Relaxed crystal structures

SrIn2Se2S2 (Cccm), relaxed in r2SCAN+rVV10:
{"group": "Cccm", "cell": {"a": 6.664, "b": 10.655, "c": 10.787}, "sites": [["Sr", "4a", 0, 0, 0.25], ["In", "8l", 0.0028, 0.2768, 0], ["Se", "8k", 0.25, 0.25, 0.318], ["S", "8l", 0.2148, 0.0765, 0]]}

SrIn2Se2S2 (Fddd), relaxed in r2SCAN+rVV10:
{"group": "Fddd", "origin": 2, "cell": {"a": 21.366, "b": 21.588, "c": 13.245}, "sites": [["Sr", "8a", 0.125, 0.125, 0.125], ["Sr", "8b", 0.125, 0.125, 0.625], ["Sr", "16e", 0.378, 0.125, 0.125], ["In", "32h", -0.0005, 0.2617, 0.1198], ["In", "32h", 0, 0.3062, 0.6582], ["Se", "32h", 0.091, 0.2502, 0.2489], ["Se", "32h", 0.0918, 0.2501, 0.7509], ["S", "32h", -0.0013, 0.1632, 0.0187], ["S", "32h", 0.0015, 0.156, 0.5061]]}

LiIn5S8 (F-43m), relaxed in r2SCAN+rVV10:
{"group": "F-43m", "cell": {"a": 10.786}, "sites": [["Li", "4a", 0, 0, 0], ["In", "4c", 0.25, 0.25, 0.25], ["In", "16e", 0.6315, 0.6315, 0.6315], ["S", "16e", 0.384, 0.384, 0.384], ["S", "16e", 0.8702, 0.8702, 0.8702]]}

LiIn5S8 (P-42m), relaxed in r2SCAN+rVV10:
{"group": "P-42m", "cell": {"a": 5.563, "c": 11.216}, "sites": [["Li", "1a", 0, 0, 0], ["In", "1b", 0.5, 0.5, 0.5], ["In", "4m", 0, 0.5, 0.2417], ["S", "4n", 0.2324, 0.2324, 0.3838], ["S", "4n", 0.2592, 0.2592, 0.8844]]}
